Relaxed structures: F-43m InAs(110) on R-3c Ba3W2O9(01-12)

3 cells of InAs(110) on 1 of Ba3W2O9(01-12), with [1-1-2] along [01-1-1]; the film is strained by −0.3% and −4.2% in the plane and +1.8% along its normal. The learned potential PET-MAD placed the film on the substrate, for up to three pairs of terminations. DFT then relaxed up to 6 Å on each side of the interface, with the rest of the substrate held and the rest of the film rigid, and the same atoms of each slab alone.

The interface (33 As, 24 Ba, 33 In, 72 O and 16 W atoms), relaxed in r2SCAN+rVV10:
178
Lattice="7.4355 0 0 0 10.1004 0 0 0 60.48" pbc="T T F"
O 0.381 1.061 7.522
O 4.097 3.995 7.52
O 5.286 6.638 8.326
O 1.572 8.513 8.326
Ba 5.264 1.65 8.518
Ba 1.543 3.405 8.516
W 0.996 0.012 8.851
W 4.714 5.038 8.852
O 2.638 0.845 9.113
O 6.358 4.207 9.112
O 2.86 5.703 9.308
O 6.577 9.451 9.306
Ba 0.081 6.855 10.082
Ba 3.799 8.298 10.08
O 0.157 1.526 10.176
O 3.875 3.525 10.173
O 4.876 5.76 10.852
O 1.159 9.39 10.852
O 5.101 0.82 11.026
O 1.382 4.233 11.024
W 6.721 0.026 11.281
W 3.002 5.028 11.28
O 2.516 6.691 11.837
O 6.231 8.463 11.834
Ba 2.436 1.629 11.884
Ba 6.155 3.424 11.885
O 7.344 0.786 12.796
O 3.624 4.264 12.795
O 7.287 5.863 12.935
O 3.57 9.287 12.935
O 4.693 1.64 13.823
O 0.975 3.41 13.823
Ba 4.75 6.717 13.783
Ba 1.032 8.433 13.783
W 4.206 0 14.426
W 0.488 5.05 14.426
O 2.079 5.877 14.697
O 5.797 9.274 14.697
O 2.296 0.737 14.783
O 6.014 4.313 14.783
Ba 7.015 1.716 15.575
Ba 3.297 3.334 15.575
O 7.015 6.524 15.575
O 3.297 8.627 15.575
O 4.298 0.737 16.366
O 0.58 4.313 16.366
O 4.515 5.877 16.452
O 0.797 9.274 16.452
W 2.388 0 16.723
W 6.106 5.05 16.723
O 1.901 1.64 17.326
O 5.619 3.41 17.326
Ba 1.844 6.717 17.366
Ba 5.562 8.433 17.366
O 6.742 5.863 18.214
O 3.025 9.287 18.214
O 6.712 0.813 18.362
O 2.994 4.237 18.362
Ba 4.175 1.667 19.21
Ba 0.457 3.383 19.21
O 4.117 6.69 19.25
O 0.4 8.461 19.25
W 7.348 0 19.853
W 3.63 5.05 19.853
O 1.504 0.827 20.124
O 5.222 4.223 20.124
O 1.721 5.787 20.209
O 5.439 9.364 20.209
O 6.439 1.474 21.001
O 2.722 3.576 21.001
Ba 6.439 6.766 21.001
Ba 2.722 8.384 21.001
O 3.723 5.787 21.793
O 0.005 9.364 21.793
O 3.94 0.827 21.879
O 0.222 4.223 21.879
W 5.531 0 22.15
W 1.813 5.05 22.15
Ba 1.269 1.667 22.793
Ba 4.986 3.383 22.793
O 1.326 6.69 22.753
O 5.044 8.461 22.753
O 6.169 0.804 23.647
O 2.445 4.229 23.633
O 6.156 5.904 23.779
O 2.344 9.363 23.824
O 7.259 3.386 24.62
Ba 3.591 6.676 24.657
Ba 7.315 8.426 24.682
O 3.474 1.616 24.835
W 6.755 5.011 25.233
W 3.011 10.029 25.368
O 4.871 4.342 25.531
O 0.917 5.828 25.533
O 4.652 9.279 25.57
O 1.126 0.752 25.916
Ba 5.918 1.702 26.403
O 2.156 8.537 26.38
Ba 2.145 3.26 26.473
O 5.875 6.491 26.492
O 6.849 4.252 27.156
O 3.15 0.578 27.347
O 3.394 5.848 27.341
O 7.183 9.191 27.454
W 4.978 4.965 27.585
W 1.342 10.041 27.824
O 4.358 3.331 27.907
Ba 0.72 6.615 28.068
Ba 4.568 8.43 28.203
O 0.713 1.356 28.702
O 2.052 8.902 29.077
O 5.489 5.611 29.204
As 4.615 1.966 30.507
As 2.163 5.36 30.676
As 6.839 8.641 30.788
In 7.023 1.135 31.016
In 4.626 4.537 31.036
In 1.847 7.91 31.247
In 3.632 1.353 32.871
In 1.06 4.657 32.946
As 1.082 2.056 32.96
As 5.98 5.396 33.081
In 5.856 7.981 33.081
As 3.397 8.862 33.088
In 7.238 1.309 35.164
As 4.715 2.028 35.184
In 4.71 4.613 35.232
As 2.218 5.412 35.193
In 2.186 8.008 35.25
As 7.138 8.811 35.212
In 3.484 1.272 37.393
As 0.988 2.05 37.392
In 1.005 4.638 37.393
As 5.944 5.416 37.392
In 5.962 8.005 37.393
As 3.466 8.783 37.392
In 7.201 1.272 39.583
As 4.705 2.05 39.583
In 4.723 4.638 39.583
As 2.227 5.416 39.583
In 2.244 8.005 39.583
As 7.184 8.783 39.583
In 3.484 1.272 41.774
As 0.988 2.05 41.774
In 1.005 4.638 41.774
As 5.944 5.416 41.774
In 5.962 8.005 41.774
As 3.466 8.783 41.774
In 7.201 1.272 43.965
As 4.705 2.05 43.964
In 4.723 4.638 43.965
As 2.227 5.416 43.964
In 2.244 8.005 43.965
As 7.184 8.783 43.964
In 3.484 1.272 46.155
As 0.988 2.05 46.155
In 1.005 4.638 46.155
As 5.944 5.416 46.155
In 5.962 8.005 46.155
As 3.466 8.783 46.155
In 7.178 1.263 48.308
In 4.7 4.63 48.308
In 2.221 7.996 48.308
As 4.676 2.034 48.368
As 2.198 5.401 48.368
As 7.155 8.768 48.368
As 0.998 2.037 50.494
As 5.955 5.404 50.494
As 3.477 8.771 50.494
In 3.503 1.26 50.618
In 1.024 4.627 50.618
In 5.981 7.994 50.618
In 6.825 1.009 52.241
In 4.347 4.376 52.241
In 1.868 7.743 52.241
As 4.518 1.91 52.991
As 2.039 5.276 52.991
As 6.997 8.643 52.991

The strained slab of F-43m InAs(110) alone (33 As and 33 In atoms), relaxed in r2SCAN+rVV10:
66
Lattice="7.4355 0 0 0 10.1004 0 0 0 35.84" pbc="T T F"
As 4.527 1.901 6.697
As 2.049 5.267 6.697
As 7.006 8.634 6.697
In 6.834 0.997 7.45
In 4.356 4.364 7.45
In 1.877 7.731 7.45
In 3.508 1.247 9.055
In 1.03 4.614 9.055
In 5.987 7.981 9.055
As 1.002 2.021 9.211
As 5.959 5.388 9.211
As 3.48 8.754 9.211
As 4.67 2.011 11.319
As 2.191 5.377 11.319
As 7.149 8.744 11.319
In 7.174 1.241 11.385
In 4.696 4.607 11.385
In 2.217 7.974 11.385
In 3.48 1.254 13.539
As 0.984 2.031 13.538
In 1.001 4.62 13.539
As 5.941 5.398 13.538
In 5.958 7.987 13.539
As 3.462 8.765 13.538
In 7.197 1.254 15.729
As 4.701 2.031 15.729
In 4.719 4.62 15.729
As 2.223 5.398 15.729
In 2.24 7.987 15.729
As 7.18 8.765 15.729
In 3.48 1.254 17.92
As 0.984 2.031 17.92
In 1.001 4.62 17.92
As 5.941 5.398 17.92
In 5.958 7.987 17.92
As 3.462 8.765 17.92
In 7.197 1.254 20.111
As 4.701 2.031 20.11
In 4.719 4.62 20.111
As 2.223 5.398 20.11
In 2.24 7.987 20.111
As 7.18 8.765 20.11
In 3.48 1.254 22.302
As 0.984 2.031 22.301
In 1.001 4.62 22.302
As 5.941 5.398 22.301
In 5.958 7.987 22.302
As 3.462 8.765 22.301
In 7.174 1.245 24.454
As 4.672 2.016 24.514
In 4.696 4.611 24.454
As 2.194 5.383 24.514
In 2.217 7.978 24.454
As 7.151 8.75 24.514
As 0.994 2.019 26.64
As 5.951 5.386 26.64
As 3.473 8.753 26.64
In 3.499 1.242 26.765
In 1.02 4.609 26.765
In 5.977 7.976 26.765
In 6.821 0.991 28.387
In 4.343 4.358 28.387
In 1.864 7.725 28.387
As 4.514 1.891 29.137
As 2.035 5.258 29.137
As 6.992 8.625 29.137
